Relaxed surfaces of HgGeF6 (R-3)

Miller indices refer to the conventional cell with roughly a = 5.2 Å, c = 14.2 Å. A slab's termination, or an adsorbate's site, needn't be the most stable one. Unless it was free, the lattice is the bulk crystal's, which may come from another functional.

A (01-12) slab (18 F, 3 Ge and 3 Hg atoms), relaxed in r2SCAN+rVV10:
24
Lattice="5.0209 0 0 0 5.5332 0 0 0 24.6888" pbc="T T F"
F 1.795 2.453 7.044
F 4.091 1.848 8.05
F 3.3 4.301 7.995
Ge 2.578 2.726 8.559
Hg 0.05 5.514 8.758
F 1.922 1.163 9.235
F 1.116 3.622 9.211
F 3.348 3.022 10.176
F 4.068 0.262 10.848
F 1.383 5.134 11.599
F 0.65 2.05 11.705
Ge 0 0.489 12.344
Hg 2.51 3.255 12.344
F 4.371 4.46 12.984
F 3.638 1.376 13.09
F 0.953 0.715 13.841
F 1.673 3.488 14.513
F 3.905 2.888 15.478
F 3.099 5.348 15.454
Hg 4.971 0.996 15.931
Ge 2.443 3.785 16.13
F 0.93 4.662 16.639
F 1.721 2.209 16.694
F 3.226 4.057 17.645

A (2-1-13) slab (60 F, 10 Ge and 10 Hg atoms), relaxed in r2SCAN+rVV10 with the first 22 atoms held:
80
Lattice="5.5332 0 0 -0.9771 16.7856 0 0 0 25.2186" pbc="T T F"
F 2.045 5.586 10.827
F 4.323 13.979 10.827
Hg 4.556 7.774 11.501
Hg 1.301 16.167 11.501
F 4.789 1.57 12.176
F 1.533 9.963 12.176
F 0.205 4.705 12.354
F 2.483 13.097 12.354
Ge 1.789 5.522 12.609
F 0.97 7.125 12.551
Ge 4.068 13.915 12.609
F 3.249 15.518 12.551
F 2.608 3.918 12.668
F -0.647 12.311 12.668
F 3.374 6.339 12.865
F 0.119 14.732 12.865
F 2.045 1.08 13.043
F 4.323 9.473 13.043
Hg 4.556 3.269 13.717
Hg 1.301 11.662 13.717
F 1.533 5.457 14.391
F 3.812 13.85 14.391
F 1.583 14.36 6.326
F 5.048 7.208 6.788
F 3.523 5.344 7.523
F 2.481 2.58 7.648
F 0.217 4.374 7.78
Hg 1.806 0.702 7.964
Ge 5.124 6.007 7.981
F 0.34 13.008 8.046
Ge 1.568 14.358 8.047
F 0.074 15.555 8.014
F 2.588 15.832 8.137
F 2.927 13.208 8.206
F 5.16 1.728 8.599
F 1.194 6.469 8.557
F 2.301 10.203 8.724
Hg 2.249 4.216 9.105
Hg 4.464 12.086 9.438
F 4.463 6.296 9.603
F 1.402 14.466 9.863
F 0.257 9.184 10.081
F 3.387 0.894 10.176
F 0.375 0.173 10.407
Ge 4.996 1.753 10.373
F 4.118 3.319 10.352
Ge 1.84 10.015 10.393
F 1.016 11.615 10.393
F 1.031 2.625 10.52
F 2.633 8.389 10.519
F 3.454 10.793 10.858
F 0.125 0.25 14.36
F 0.946 2.654 14.7
F 2.548 8.418 14.699
Ge 1.739 1.028 14.826
Ge 4.116 9.29 14.845
F 3.204 10.87 14.812
F 1.586 16.214 14.825
F 4.994 7.725 14.867
F 0.192 10.15 15.042
F 3.322 1.86 15.138
F 1.199 13.363 15.355
F 4.649 4.748 15.616
Hg 3.671 15.743 15.781
Hg 1.33 6.827 16.114
F 1.278 0.841 16.495
F 3.952 9.316 16.62
F 2.384 4.575 16.662
F -0.325 14.621 17.013
F 0.014 11.997 17.082
Ge 3.988 5.036 17.237
F 2.527 12.274 17.205
Ge 1.033 13.471 17.172
F 2.262 14.821 17.173
Hg 1.773 10.342 17.254
F 3.362 6.669 17.438
F 1.098 8.463 17.571
F 0.056 5.699 17.696
F 4.064 3.836 18.43
F 1.019 13.469 18.893

A (02-21) slab (60 F, 10 Ge and 10 Hg atoms), relaxed in r2SCAN+rVV10:
80
Lattice="5.0209 0 0 0 19.0738 0 0 0 25.0538" pbc="T T F"
F 1.057 0.974 7.088
F 4.395 7.408 7.074
F 2.892 17.613 7.054
Hg 4.517 18.884 7.317
F 1.514 15.354 7.417
F 4.241 4.952 7.722
F 1.596 5.734 7.993
F 3.93 15.598 8.101
Ge 0.054 6.484 8.316
Ge 2.408 16.476 8.484
F 0.957 17.459 8.708
F 1.767 10.841 8.793
F 3.462 12.718 9.049
F 4.092 1.567 9.146
F 0.838 7.857 9.14
Hg 0.248 14.087 9.153
Hg 2.842 4.186 9.337
F 3.316 17.624 9.546
F 0.713 3.396 9.578
F 4.25 6.148 9.814
F 2.041 15.389 9.848
F 4.045 10.335 9.92
F 1.446 0.992 10.138
Ge 2.659 11.475 10.132
F 1.309 12.665 10.507
Ge 0.043 2.006 10.581
F 1.894 5.575 11.008
F 3.642 3.054 11.067
F 4.358 15.002 11.111
Hg 0.166 8.851 11.224
F 1.883 10.32 11.311
F 0.67 17.15 11.447
F 4.388 0.645 11.544
F 3.526 12.229 11.536
F 3.177 7.714 11.583
Hg 2.436 18.543 11.635
F 0.89 2.656 12.002
F 4.057 5.4 12.404
F 1.522 14.909 12.404
Ge 2.51 6.327 12.527
Ge 0 15.864 12.527
F 0.964 7.253 12.65
F 3.498 16.818 12.65
F 4.131 9.997 13.052
Hg 2.585 13.184 13.419
F 1.495 0.424 13.518
F 1.843 4.939 13.471
F 0.633 12.008 13.51
F 4.351 14.577 13.607
F 3.138 2.333 13.743
Hg 4.855 3.802 13.83
F 0.663 16.725 13.943
F 3.127 7.079 14.046
F 1.379 9.599 13.986
Ge 4.978 10.648 14.473
F 3.712 19.062 14.547
Ge 2.362 1.178 14.922
F 3.575 11.662 14.916
F 0.976 2.319 15.133
F 0.771 6.506 15.24
F 2.98 16.338 15.206
F 4.308 9.257 15.476
F 1.705 14.103 15.508
Hg 2.179 8.467 15.716
F 4.183 4.796 15.914
F 0.929 11.086 15.908
Hg 4.773 17.64 15.901
F 1.559 19.009 16.005
F 3.254 1.813 16.261
F 4.064 14.268 16.345
Ge 2.613 15.251 16.57
Ge 4.967 6.169 16.738
F 1.091 16.13 16.953
F 3.425 6.919 17.06
F 0.78 7.701 17.332
F 3.507 16.373 17.637
Hg 0.504 12.843 17.737
F 0.626 5.245 17.98
F 3.964 11.679 17.965
F 2.129 14.114 17.999

A (11-26) slab (42 F, 7 Ge and 7 Hg atoms), relaxed in r2SCAN+rVV10:
56
Lattice="7.4717 0 0 -3.374 8.0153 0 0 0 27.1221" pbc="T T F"
F 1.148 3.092 6.725
F 0.504 5.335 7.999
F -0.943 3.164 8.105
Ge 0.866 3.571 8.339
F 2.573 4.037 8.649
F 4.832 5.729 8.712
F 1.151 1.991 9.142
F 3.598 7.936 9.064
Hg 4.814 3.581 9.315
Hg 0.69 6.463 9.949
F -1.369 7.531 9.902
F 0.331 4.083 10.075
Ge 4.434 6.832 10.102
F 2.891 5.96 10.49
F 4.698 0.504 10.688
F 3.501 2.724 10.777
F -2.27 5.524 11.185
Hg 0.818 2.05 11.465
F 5.91 2.5 11.47
F -3.252 7.896 11.55
Ge 4.382 1.664 12.039
F 0.468 6.221 12.244
F 2.764 0.974 12.288
F 1.664 3.957 12.376
F 4.139 3.02 13.19
F 5.17 0.675 13.26
F 2.706 5.995 13.502
F -0.535 4.355 13.62
Ge 1.085 5.175 13.561
Hg 4.821 5.175 13.561
F 0.375 1.66 13.862
F -1.968 7.329 13.933
F 0.507 6.392 14.746
F 2.781 1.36 14.834
F 1.703 4.129 14.878
Ge 1.163 0.67 15.083
F 5.423 2.453 15.572
Hg 4.726 0.284 15.657
F 3.733 7.85 15.652
F 4.441 4.826 15.937
F -1.33 7.625 16.345
F 0.847 1.83 16.434
F -0.72 4.39 16.632
Ge 5.208 3.518 17.02
F 1.84 6.266 17.048
F 3.539 2.818 17.22
Hg 1.481 3.886 17.173
Hg -2.644 6.769 17.807
F 4.394 0.343 17.98
F 6.045 2.414 18.058
F 4.81 4.62 18.41
F -0.402 6.313 18.473
Ge 1.304 6.778 18.783
F 3.114 7.185 19.018
F 1.667 5.015 19.123
F 1.023 7.258 20.397

A (0001) slab (36 F, 6 Ge and 6 Hg atoms), relaxed in r2SCAN+rVV10:
48
Lattice="5.0209 0 0 0 8.6965 0 0 0 28.2792" pbc="T T F"
F 2.085 0.432 8.121
F 0.951 6.23 8.277
F 4.118 1.799 8.378
F 1.764 2.947 8.4
F 4.16 4.35 8.504
Hg 0.038 8.484 8.503
F 3.613 6.861 8.765
Ge 2.581 1.764 9.323
Ge 4.793 5.611 9.461
F 3.343 0.371 10.302
F 1.07 1.363 10.299
F 0.907 4.602 10.413
F 0.435 7.091 10.515
F 3.159 2.836 10.625
F 3.578 5.463 10.801
Hg 2.48 7.249 11.637
Hg 0.109 2.958 11.817
F 1.44 0.027 13.033
F 1.715 5.497 13.004
F 4.243 1.261 13.117
F 1.952 2.957 13.125
F 4.266 7.423 13.123
F 4.033 4.436 13.203
Ge 0 0 14.14
Ge 2.51 4.348 14.14
F 0.988 4.26 15.076
F 0.755 1.274 15.156
F 3.069 5.739 15.154
F 0.778 7.435 15.162
F 3.581 8.669 15.247
F 3.306 3.2 15.275
Hg 4.912 5.739 16.462
Hg 2.541 1.448 16.642
F 1.443 3.234 17.478
F 1.862 5.86 17.654
F 4.586 1.605 17.764
F 4.114 4.094 17.866
F 3.951 7.334 17.98
F 1.678 8.326 17.978
Ge 0.228 3.086 18.818
Ge 2.44 6.932 18.956
F 1.408 1.835 19.515
Hg 4.983 0.212 19.776
F 0.861 4.347 19.775
F 3.257 5.749 19.879
F 0.903 6.897 19.901
F 4.07 2.466 20.003
F 2.936 8.264 20.158

A (01-12) slab (30 F, 5 Ge and 5 Hg atoms), relaxed in r2SCAN+rVV10 with the first 14 atoms held:
40
Lattice="5.0209 0 0 0 5.5332 0 0 0 32.0963" pbc="T T F"
F 4.4 4.437 12.934
F 3.556 1.308 13
F 0.844 0.745 13.915
F 1.666 3.488 14.477
F 3.975 2.925 15.393
F 3.131 5.329 15.458
Hg 0 0.977 16.048
Ge 2.51 3.744 16.048
F 1.89 2.159 16.638
F 1.046 4.563 16.703
F 3.354 4 17.619
F 4.177 1.21 18.181
F 1.465 0.647 19.097
F 0.62 3.051 19.162
F 1.789 2.483 7.048
F 4.1 1.85 7.998
F 3.336 4.311 7.967
Ge 2.61 2.741 8.546
Hg 0.093 5.528 8.706
F 1.946 1.183 9.231
F 1.172 3.656 9.231
F 3.408 3.02 10.147
F 4.157 0.236 10.8
F 1.457 5.193 11.68
F 0.633 2.07 11.751
Hg 2.532 3.252 12.307
Ge 0.001 0.489 12.352
Ge 5.02 1.465 19.745
Hg 2.489 4.236 19.79
F 4.388 5.417 20.346
F 3.564 2.294 20.416
F 0.864 1.718 21.296
F 1.613 4.468 21.95
F 3.075 0.771 22.865
F 3.849 3.832 22.865
Hg 4.928 1.959 23.39
Ge 2.411 4.746 23.55
F 0.92 0.104 24.098
F 1.685 3.176 24.129
F 3.232 5.004 25.049
